Relaxed structures from a DFT study of a Ge dangling bond (backed by two Ge and one O) near the interface of Al2O3 on Ge(001)

They can include metastable forms and reference structures, such as a clean host or a free molecule. Learned potentials proposed many of the starting structures, and made any amorphous part.

A reaction's end (Al52Ge96H5O91, net moment 1 μB), relaxed in r2SCAN:
244
Lattice="11.3521 0 0 0 11.3521 0 0.9681 0.4424 29.8057" pbc="T T T"
O 8.536 8.708 0.084
Ge 4.933 10.691 0.192
Ge 4.363 4.248 0.52
Ge 7.514 1.395 0.684
Ge 2.011 2.002 0.655
Ge 10.575 4.914 0.772
Ge 1.078 6.569 0.834
Ge 7.422 7.453 0.854
Ge 9.87 9.693 0.891
Ge 3.361 0.316 1.944
Ge 5.957 2.902 1.9
Ge 5.722 8.806 1.909
Ge 0.236 3.067 1.984
Ge 3.066 5.755 2.004
Ge 8.821 5.874 2.128
Ge 0.228 8.479 2.119
Ge 8.78 0.06 2.221
Ge 1.758 10.127 3.26
Ge 10.276 1.541 3.44
Ge 7.33 4.381 3.367
Ge 4.492 7.243 3.365
Ge 4.636 1.6 3.538
Ge 1.744 4.314 3.5
Ge 7.29 9.969 3.499
Ge 10.175 7.226 3.654
Ge 0.363 0.125 4.818
Ge 8.785 2.964 4.808
Ge 5.931 5.819 4.801
Ge 3.091 8.669 4.782
Ge 5.99 0.114 4.912
Ge 3.16 2.955 4.934
Ge 0.31 5.753 4.905
Ge 8.752 8.66 4.974
Ge 1.735 1.52 6.31
Ge 7.406 1.551 6.294
Ge 4.555 4.423 6.294
Ge 10.207 4.355 6.273
Ge 1.699 7.247 6.264
Ge 7.34 7.193 6.305
Ge 4.518 10.051 6.255
Ge 10.237 10.102 6.274
Ge 8.833 0.153 7.712
Ge 0.275 2.949 7.688
Ge 5.969 2.977 7.691
Ge 3.126 5.835 7.689
Ge 8.8 5.783 7.688
Ge 0.267 8.644 7.686
Ge 5.932 8.646 7.686
Ge 3.143 11.451 7.71
Ge 4.559 1.538 9.12
Ge 10.236 1.558 9.138
Ge 1.7 4.391 9.098
Ge 7.404 4.369 9.107
Ge 4.532 7.241 9.111
Ge 10.204 7.214 9.121
Ge 1.698 10.05 9.093
Ge 7.379 10.064 9.099
Ge 3.087 2.929 10.517
Ge 8.802 2.959 10.543
Ge 5.984 5.818 10.468
Ge 11.645 5.806 10.545
Ge 3.095 8.639 10.505
Ge 8.779 8.639 10.534
Ge 6.005 11.503 10.55
Ge 11.671 11.485 10.506
Ge 4.558 4.387 11.819
Ge 4.506 10.073 11.878
Ge 10.225 10.105 11.885
Ge 1.682 1.514 12.009
Ge 7.434 1.554 12.018
Ge 10.248 4.34 11.953
Ge 7.344 7.205 11.956
Ge 1.696 7.264 11.973
Ge 5.932 3.036 13.304
Ge 3.172 5.77 13.251
Ge 8.823 5.772 13.321
Ge 5.865 8.661 13.303
Ge 11.621 8.759 13.35
Ge 3.139 11.427 13.394
Ge 8.947 11.503 13.415
Ge 11.549 2.858 13.458
Ge 1.801 4.305 14.635
Ge 7.351 10.081 14.602
Ge 4.653 1.485 14.722
Ge 4.472 7.199 14.75
Ge 10.192 7.295 14.678
Ge 7.45 4.314 14.77
Ge 1.64 10.146 14.914
Ge 10.126 1.612 15.146
Ge 11.761 5.871 15.825
Ge 6.452 0.488 15.976
Ge 6.261 6.05 15.977
Ge 8.562 8.566 16.018
Ge 3.11 2.785 16.091
Ge 2.775 8.352 16.146
Ge 7.944 2.463 16.358
Ge 0.57 0.428 16.56
O 7.469 7.229 16.67
O 1.489 7.053 16.821
H 11.038 5.182 16.996
O 1.771 1.9 17.08
O 6.377 3.13 17.368
O 9.114 9.484 17.372
H 5.943 11.514 17.368
O 3.579 9.114 17.464
O 3.583 3.542 17.635
O 5.776 5.841 17.708
O 8.708 2.318 18.049
O 11.713 10.991 18.082
O 6.481 9.144 18.185
Al 5.25 4.215 18.378
Al 6.607 7.336 18.528
Al 1.844 3.135 18.556
Al 0.993 6.749 18.579
Al 4.787 9.161 18.675
O 1.685 5.078 18.802
Al 7.05 2.404 18.964
O 11.414 3.047 18.973
Al 8.356 9.357 18.974
O 5.774 1.273 19.216
O 1.276 8.313 19.194
O 10.753 6.197 19.327
O 8.143 7.563 19.384
Al 11.701 9.767 19.374
Al 9.869 2.208 19.521
O 5.068 7.665 19.567
O 6.616 3.946 19.723
O 4.37 4.768 19.811
O 10.066 9.152 19.831
O 4.46 10.377 19.917
Al 11.204 4.566 20.024
O 7.713 10.643 20.027
O 2.496 2.998 20.21
Al 6.028 11.276 20.194
O 8.108 1.874 20.334
Al 2.713 4.914 20.318
Al 9.787 7.423 20.319
O 10.265 0.684 20.542
O 9.768 3.728 20.672
O 1.362 10.686 20.687
Al 5.622 4.42 21.117
O 2.961 6.564 21.069
Al 3.098 10.459 21.076
O 1.065 4.952 21.278
Al 4.53 7.485 21.254
Al 8.543 11.653 21.331
Al 11.624 0.433 21.637
Al 8.402 3.108 21.59
O 5.652 6.111 21.7
O 11.177 7.372 21.716
O 8.78 6.962 21.814
Al 2.723 2.384 21.858
Al 1.405 6.602 21.915
O 3.451 0.645 21.997
O 4.556 3.306 22.047
O 3.519 8.979 22.006
O 6.279 11.511 21.968
O 6.248 8.496 22.107
O 0.967 1.89 22.31
O 7.254 4.19 22.338
Al 7.076 6.962 22.278
O 8.821 1.658 22.558
O 8.505 10.324 22.663
Al 4.918 0.586 23.021
Al 10.046 7.097 23.047
Al 6.77 9.849 23.107
O 11.285 10.879 23.146
O 2.575 3.242 23.495
O 1.747 6.686 23.576
Al 4.294 3.464 23.793
Al 3.862 9.057 23.764
O 7.397 6.415 23.948
Al 9.77 10.234 23.942
O 5.123 10.374 23.852
Al 0.891 2.694 24.032
Al 7.113 4.569 24.094
O 10.403 5.784 24.222
O 10.011 8.45 24.171
O 4.855 1.827 24.265
Al 8.892 1.812 24.266
O 10.31 2.889 24.408
O 4.44 7.591 24.412
O 7.395 2.734 24.568
O 5.305 4.745 24.56
O 2.61 10.032 24.64
Al 1.059 10.907 24.553
Al 12.152 5.927 24.721
O 7.148 9.081 24.828
O 1.325 1.239 25.037
O 9.074 11.549 24.982
O 0.876 4.24 25.191
Al 9.961 4.398 25.375
Al 7.653 7.43 25.377
Al 4.888 6.328 25.468
O 11.259 10.046 25.593
O 8.177 4.696 25.657
Al 10.721 8.253 25.933
Al 5.237 1.403 25.958
O 12.035 7 26.121
O 6.631 11.678 26.116
Al 7.378 3.21 26.31
Al 6.455 9.931 26.272
O 3.738 0.619 26.432
O 9.058 7.611 26.41
Al 3.261 10.175 26.37
O 6.348 6.851 26.477
Al 2.119 1.472 26.717
O 2.776 3.136 26.734
Al 8.446 11.629 26.722
O 5.765 2.847 26.849
O 3.742 5.905 26.758
O 8.545 2.099 26.916
Al 0.886 3.862 26.974
O 10.433 4.044 27.042
O 2.764 8.548 26.974
O 4.9 9.626 26.955
O 1.72 11.014 27.239
Al 2.121 6.896 27.29
O 7.945 9.927 27.322
Al 11.302 10.537 27.446
O 11.949 2.177 27.479
O 10.028 11.713 27.576
Al 3.358 4.433 27.715
O 10.728 8.877 27.656
Al 10.161 2.246 27.774
O 1.698 5.153 27.883
Al 9.002 8.625 27.972
H 5.637 2.043 28.15
Al 6.405 6.792 28.29
Al 3.932 8.652 28.417
H 4.286 1.316 28.629
O 5.238 1.396 28.84
O 6.18 5.156 28.873
O 8.012 7.413 28.91
O 2.545 7.393 28.995
Al 2.142 11.066 29.017
O 2.579 1.398 29.089
O 5.268 7.788 29.055
H 10.966 5.042 29.212
O 11.8 10.726 29.315
O 9.642 2.583 29.434
O 3.855 3.849 29.438
O 3.432 10.04 29.376
O 7.521 0.545 29.712

A reaction's end (Al52Ge96H5O91, net moment 1 μB), relaxed in r2SCAN:
244
Lattice="11.3521 0 0 0 11.3521 0 0.9681 0.4424 29.8057" pbc="T T T"
O 8.497 8.736 0.096
Ge 4.391 4.216 0.486
Ge 7.522 1.422 0.643
Ge 2.065 1.973 0.604
Ge 10.599 4.873 0.734
Ge 1.087 6.537 0.807
Ge 7.391 7.476 0.833
Ge 9.857 9.686 0.887
Ge 3.439 0.23 1.866
Ge 5.983 2.901 1.89
Ge 0.279 3.037 1.978
Ge 3.083 5.721 1.973
Ge 8.828 5.85 2.092
Ge 0.232 8.448 2.083
Ge 5.755 8.756 2.104
Ge 8.759 0.049 2.195
Ge 1.794 10.064 3.214
Ge 10.29 1.508 3.407
Ge 7.357 4.363 3.362
Ge 4.49 7.153 3.42
Ge 4.673 1.545 3.488
Ge 1.767 4.294 3.489
Ge 10.187 7.196 3.627
Ge 7.339 9.968 3.561
Ge 0.396 0.091 4.778
Ge 8.816 2.939 4.799
Ge 5.963 5.757 4.837
Ge 3.096 8.625 4.793
Ge 6.007 0.103 4.939
Ge 3.181 2.9 4.895
Ge 0.324 5.728 4.897
Ge 8.796 8.615 4.998
Ge 1.75 1.488 6.291
Ge 7.434 1.54 6.301
Ge 10.225 4.333 6.269
Ge 4.568 4.356 6.293
Ge 1.702 7.215 6.274
Ge 7.356 7.166 6.318
Ge 4.528 10.021 6.255
Ge 10.279 10.076 6.269
Ge 8.862 0.127 7.707
Ge 0.296 2.922 7.681
Ge 5.991 2.944 7.711
Ge 3.142 5.793 7.683
Ge 8.82 5.754 7.699
Ge 0.288 8.617 7.703
Ge 5.946 8.624 7.694
Ge 3.153 11.425 7.71
Ge 4.572 1.507 9.127
Ge 10.254 1.538 9.14
Ge 7.417 4.35 9.12
Ge 1.713 4.363 9.101
Ge 4.544 7.21 9.109
Ge 10.217 7.191 9.132
Ge 1.714 10.03 9.104
Ge 7.4 10.043 9.1
Ge 3.103 2.906 10.524
Ge 5.997 5.8 10.48
Ge 3.11 8.614 10.512
Ge 8.791 8.619 10.544
Ge 11.686 11.466 10.517
Ge 8.819 2.938 10.552
Ge 11.661 5.782 10.553
Ge 6.022 11.478 10.558
Ge 4.569 4.369 11.83
Ge 4.521 10.05 11.886
Ge 10.235 10.089 11.895
Ge 1.697 1.497 12.018
Ge 7.446 1.536 12.026
Ge 10.262 4.322 11.965
Ge 1.707 7.246 11.982
Ge 7.356 7.189 11.969
Ge 5.941 3.018 13.317
Ge 3.184 5.755 13.264
Ge 8.838 5.76 13.336
Ge 5.876 8.645 13.318
Ge 11.63 8.743 13.361
Ge 3.152 11.408 13.404
Ge 8.961 11.491 13.428
Ge 11.564 2.841 13.47
Ge 1.811 4.294 14.647
Ge 7.36 10.072 14.613
Ge 4.659 1.471 14.738
Ge 10.2 7.287 14.699
Ge 7.453 4.31 14.78
Ge 4.475 7.19 14.765
Ge 1.644 10.138 14.923
Ge 10.129 1.613 15.158
Ge 11.774 5.862 15.841
Ge 6.459 0.475 15.994
Ge 6.262 6.044 15.995
Ge 8.562 8.562 16.039
Ge 3.116 2.776 16.109
Ge 2.779 8.349 16.162
Ge 7.925 2.467 16.379
Ge 0.573 0.43 16.57
O 7.468 7.225 16.678
O 1.501 7.044 16.834
H 11.051 5.167 17.007
O 1.777 1.894 17.092
O 6.371 3.126 17.375
O 9.099 9.497 17.385
H 5.96 11.516 17.395
O 3.586 9.13 17.465
O 3.583 3.539 17.65
O 5.773 5.839 17.723
O 8.703 2.319 18.056
O 11.711 10.988 18.085
O 6.475 9.147 18.193
Al 5.245 4.215 18.405
Al 6.592 7.342 18.548
Al 1.847 3.134 18.578
Al 0.997 6.751 18.598
Al 4.783 9.18 18.692
O 1.686 5.078 18.82
Al 7.044 2.403 18.982
O 11.415 3.049 18.975
Al 8.338 9.368 18.992
O 5.768 1.275 19.231
O 1.272 8.322 19.193
O 10.753 6.202 19.329
O 8.134 7.57 19.39
Al 11.697 9.774 19.389
Al 9.869 2.213 19.528
O 5.049 7.674 19.57
O 6.605 3.946 19.727
O 4.362 4.76 19.837
O 10.058 9.161 19.835
O 4.451 10.395 19.932
Al 11.204 4.572 20.03
O 7.69 10.652 20.055
O 2.495 2.997 20.23
Al 6.009 11.299 20.246
O 8.105 1.879 20.345
Al 2.707 4.913 20.345
Al 9.785 7.43 20.324
O 10.261 0.686 20.536
O 9.768 3.732 20.67
O 1.359 10.698 20.695
Al 5.625 4.411 21.145
O 2.954 6.565 21.086
Al 3.096 10.477 21.099
O 1.055 4.959 21.293
Al 4.524 7.491 21.264
Al 8.553 11.657 21.345
Al 11.613 0.442 21.643
Al 8.409 3.115 21.599
O 5.656 6.12 21.687
O 11.168 7.379 21.717
O 8.777 6.969 21.807
Al 2.735 2.377 21.88
Al 1.395 6.612 21.93
O 3.445 0.642 22.048
O 3.504 8.98 21.997
O 6.241 11.517 22.022
O 4.58 3.269 22.076
O 6.235 8.513 22.092
O 0.955 1.902 22.304
O 7.266 4.212 22.323
Al 7.072 6.982 22.266
O 8.829 1.667 22.564
O 8.488 10.336 22.671
Al 4.897 0.603 23.126
Al 10.034 7.102 23.051
Al 6.743 9.87 23.098
O 11.241 10.874 23.131
O 2.58 3.235 23.5
O 1.717 6.719 23.593
Al 4.309 3.43 23.836
Al 3.833 9.051 23.752
O 7.396 6.447 23.935
O 5.093 10.356 23.888
Al 0.879 2.707 24.02
Al 9.732 10.246 23.976
Al 7.113 4.595 24.08
O 10.39 5.789 24.228
O 9.98 8.448 24.178
Al 8.865 1.843 24.274
O 4.836 1.822 24.386
O 10.29 2.912 24.421
O 4.434 7.587 24.366
O 5.307 4.786 24.483
Al 1.014 10.885 24.526
O 7.388 2.782 24.561
O 2.549 9.99 24.617
Al 12.136 5.927 24.729
O 7.141 9.12 24.818
O 1.263 1.217 24.996
O 9.02 11.583 24.998
O 0.89 4.24 25.18
Al 9.929 4.415 25.392
Al 4.902 6.33 25.413
Al 7.638 7.466 25.361
O 11.188 10.058 25.574
O 8.157 4.738 25.664
Al 10.703 8.242 25.943
O 6.579 0.406 26.158
Al 5.144 1.482 26.218
O 12.015 6.972 26.155
Al 6.406 9.997 26.229
Al 7.286 3.276 26.311
Al 3.218 10.139 26.336
O 3.637 0.566 26.377
O 9.03 7.624 26.414
O 6.333 6.878 26.455
Al 2.053 1.426 26.648
O 2.766 3.059 26.66
O 5.603 3.129 26.746
O 3.78 5.867 26.702
Al 8.373 11.7 26.739
O 8.476 2.179 26.947
O 2.757 8.501 26.944
O 4.869 9.624 26.931
Al 0.928 3.846 26.96
O 10.459 4.072 27.047
O 1.645 10.978 27.22
Al 2.159 6.819 27.275
O 7.899 9.966 27.3
O 11.926 2.164 27.447
Al 11.225 10.569 27.423
O 9.969 0.411 27.57
Al 3.531 4.307 27.576
O 10.681 8.906 27.656
Al 10.135 2.294 27.754
O 1.818 5.074 27.87
Al 8.949 8.664 27.937
Al 6.372 6.811 28.26
O 5.148 1.138 28.446
Al 3.894 8.651 28.393
H 4.178 1.129 28.538
O 6.227 5.182 28.881
O 7.962 7.47 28.903
O 2.521 7.384 28.975
O 5.219 7.776 29.043
Al 2.08 11.048 28.983
O 2.532 1.374 29.088
H 11.004 5.015 29.165
H 5.985 9.953 29.253
O 11.738 10.754 29.31
O 9.688 2.615 29.448
O 3.941 3.764 29.392
O 3.369 10.029 29.362
O 7.511 0.67 29.564
Ge 5.841 11.394 29.682

A reaction's end (Al52Ge96H5O91, net moment 1 μB), relaxed in r2SCAN:
244
Lattice="11.3521 0 0 0 11.3521 0 0.9681 0.4424 29.8057" pbc="T T T"
O 2.026 9.425 0.006
O 8.487 8.755 0.076
Ge 1.989 2.291 0.44
Ge 4.353 4.284 0.442
Ge 4.936 10.588 0.48
Ge 7.43 1.421 0.707
Ge 10.445 4.772 0.797
Ge 7.399 7.463 0.788
Ge 0.928 6.399 0.931
Ge 9.839 9.709 0.884
H 3.222 2.178 1.379
Ge 5.889 2.906 1.91
Ge 0.196 2.991 1.995
Ge 3.003 5.671 2.024
Ge 5.775 8.762 2.021
Ge 8.717 5.815 2.104
Ge 0.148 8.401 2.096
Ge 3.201 11.375 2.076
Ge 8.701 11.374 2.211
Ge 10.233 1.453 3.435
Ge 7.261 4.336 3.393
Ge 4.42 7.19 3.383
Ge 1.676 9.9 3.375
Ge 4.578 1.475 3.494
Ge 1.702 4.23 3.525
Ge 10.097 7.159 3.637
Ge 7.288 9.954 3.582
Ge 8.758 2.913 4.805
Ge 5.89 5.782 4.822
Ge 0.32 11.391 4.836
Ge 3.131 2.85 4.923
Ge 0.252 5.694 4.904
Ge 3.05 8.543 4.889
Ge 5.945 0.077 4.954
Ge 8.716 8.582 5.009
Ge 1.696 1.45 6.319
Ge 7.387 1.507 6.312
Ge 4.513 4.349 6.283
Ge 10.168 4.298 6.283
Ge 1.649 7.134 6.325
Ge 7.293 7.142 6.342
Ge 4.483 9.993 6.287
Ge 10.204 10.03 6.3
Ge 5.948 2.937 7.699
Ge 11.6 2.896 7.696
Ge 3.097 5.736 7.721
Ge 8.772 5.731 7.705
Ge 5.903 8.602 7.723
Ge 11.594 8.584 7.715
Ge 3.111 11.4 7.732
Ge 8.809 11.45 7.729
Ge 4.539 1.495 9.129
Ge 1.672 4.32 9.13
Ge 7.379 4.325 9.126
Ge 4.502 7.18 9.122
Ge 10.177 7.161 9.144
Ge 1.675 9.999 9.114
Ge 7.359 10.021 9.124
Ge 10.216 1.506 9.151
Ge 3.074 2.878 10.54
Ge 5.97 5.782 10.486
Ge 3.08 8.593 10.519
Ge 11.66 11.446 10.525
Ge 8.79 2.918 10.553
Ge 11.633 5.763 10.564
Ge 8.766 8.6 10.553
Ge 5.991 11.471 10.566
Ge 4.542 4.351 11.833
Ge 4.494 10.036 11.886
Ge 10.219 10.065 11.901
Ge 1.677 1.473 12.031
Ge 7.427 1.522 12.033
Ge 10.236 4.302 11.966
Ge 1.689 7.227 11.991
Ge 7.333 7.175 11.971
Ge 5.928 3.014 13.314
Ge 3.175 5.747 13.271
Ge 8.822 5.751 13.328
Ge 5.861 8.639 13.315
Ge 11.627 8.732 13.366
Ge 3.141 11.396 13.411
Ge 8.949 11.474 13.424
Ge 11.554 2.835 13.47
Ge 7.351 10.061 14.609
Ge 4.661 1.462 14.732
Ge 1.802 4.287 14.651
Ge 10.197 7.27 14.685
Ge 7.436 4.316 14.771
Ge 4.477 7.181 14.769
Ge 1.644 10.129 14.932
Ge 10.135 1.593 15.148
Ge 11.766 5.855 15.848
Ge 6.47 0.479 15.983
Ge 6.276 6.058 16.012
Ge 8.569 8.546 16.017
Ge 3.128 2.775 16.1
Ge 2.789 8.345 16.163
Ge 7.958 2.474 16.336
Ge 0.594 0.436 16.575
O 7.509 7.206 16.673
O 1.493 7.054 16.82
H 11.049 5.166 17.018
O 1.802 1.897 17.091
O 6.412 3.195 17.337
O 9.129 9.484 17.35
H 5.951 11.502 17.367
O 3.603 9.096 17.476
O 3.602 3.556 17.634
O 5.77 5.877 17.736
O 8.753 2.373 18.005
O 11.747 11 18.091
O 6.474 9.122 18.189
Al 5.268 4.236 18.391
Al 1.893 3.166 18.572
Al 1.035 6.781 18.593
Al 6.594 7.346 18.615
Al 4.785 9.151 18.722
O 1.733 5.116 18.82
Al 7.102 2.464 18.928
O 11.462 3.089 18.949
Al 8.394 9.362 18.962
O 5.821 1.327 19.121
O 1.335 8.342 19.194
O 10.795 6.231 19.32
O 8.17 7.579 19.401
Al 11.755 9.789 19.398
Al 9.92 2.25 19.497
O 6.649 3.987 19.706
O 5.073 7.685 19.651
O 4.395 4.765 19.834
O 10.109 9.167 19.813
O 4.493 10.425 19.914
O 7.751 10.694 19.943
Al 11.261 4.607 20.017
Al 6.064 11.334 20.106
O 2.521 3.032 20.229
O 8.166 1.939 20.284
Al 9.838 7.448 20.323
Al 2.75 4.962 20.351
O 10.306 0.726 20.512
O 9.825 3.772 20.65
O 1.412 10.707 20.711
Al 5.668 4.432 21.125
O 3.021 6.591 21.134
Al 3.163 10.483 21.137
Al 8.533 0.368 21.278
O 1.099 4.998 21.286
Al 4.582 7.545 21.403
Al 11.644 0.454 21.631
Al 8.463 3.155 21.562
O 5.712 6.115 21.7
O 11.236 7.418 21.715
O 6.419 0.333 21.837
O 8.856 6.964 21.815
Al 2.761 2.39 21.859
Al 1.458 6.642 21.949
O 3.53 0.7 21.983
O 6.351 8.504 22.018
O 4.65 3.264 22.06
O 3.607 9.057 22.097
Al 7.145 6.957 22.247
O 1.007 1.895 22.323
O 7.319 4.223 22.317
O 8.87 1.704 22.519
O 8.575 10.366 22.564
Al 5.06 0.728 22.935
Al 6.871 9.871 22.976
Al 10.116 7.123 23.052
O 11.298 10.906 23.144
O 2.613 3.278 23.475
O 1.739 6.699 23.616
O 5.301 10.486 23.658
Al 4.336 3.468 23.797
O 7.452 6.428 23.926
Al 4.072 9.174 23.929
Al 9.768 10.264 23.897
Al 0.934 2.706 24.029
Al 7.155 4.588 24.075
O 4.527 7.509 24.09
Al 8.906 1.847 24.227
O 10.077 8.493 24.163
O 4.854 1.836 24.302
O 10.41 5.814 24.26
O 10.327 2.903 24.41
O 7.415 2.762 24.542
O 5.349 4.772 24.51
Al 1.082 10.917 24.533
O 7.307 9.127 24.671
O 2.618 10.046 24.654
Al 12.155 5.937 24.753
O 9.066 11.579 24.94
O 1.338 1.244 25.059
O 0.884 4.241 25.179
Al 4.94 6.394 25.314
Al 7.712 7.483 25.315
Al 9.96 4.398 25.383
O 11.31 10.086 25.624
O 8.184 4.709 25.666
Al 10.764 8.31 25.934
Al 5.192 1.474 26.04
O 4.847 9.485 25.97
Al 6.47 10.019 26.011
O 6.621 0.419 26.101
O 12.083 7.057 26.139
Al 7.325 3.233 26.299
O 6.356 6.949 26.392
O 9.097 7.637 26.385
Al 3.281 10.161 26.363
O 3.762 0.582 26.527
O 2.781 3.091 26.614
O 3.777 5.976 26.616
Al 2.149 1.434 26.731
Al 8.415 11.688 26.675
O 5.671 3.002 26.794
O 8.516 2.148 26.93
Al 0.928 3.821 26.945
O 10.471 4.018 27.045
O 2.797 8.615 27.2
O 7.923 9.958 27.18
Al 2.164 6.864 27.263
O 1.736 11.023 27.339
Al 3.486 4.414 27.461
Al 11.3 10.597 27.452
O 10 11.752 27.54
O 11.997 2.169 27.571
O 10.712 8.94 27.674
Al 10.152 2.26 27.779
O 1.792 5.115 27.762
Al 8.968 8.696 27.885
Al 6.315 6.928 28.188
H 5.568 9.458 28.715
O 5.479 10.454 28.675
O 7.901 7.566 28.848
Al 3.526 8.56 28.822
O 6.212 5.345 28.895
O 5.14 7.956 28.92
O 2.409 7.198 29.076
Al 2.093 11.141 29.127
O 2.791 1.379 29.174
O 3.909 3.987 29.198
H 10.993 4.95 29.17
O 11.707 10.895 29.358
O 9.588 2.548 29.452
O 7.208 0.762 29.732
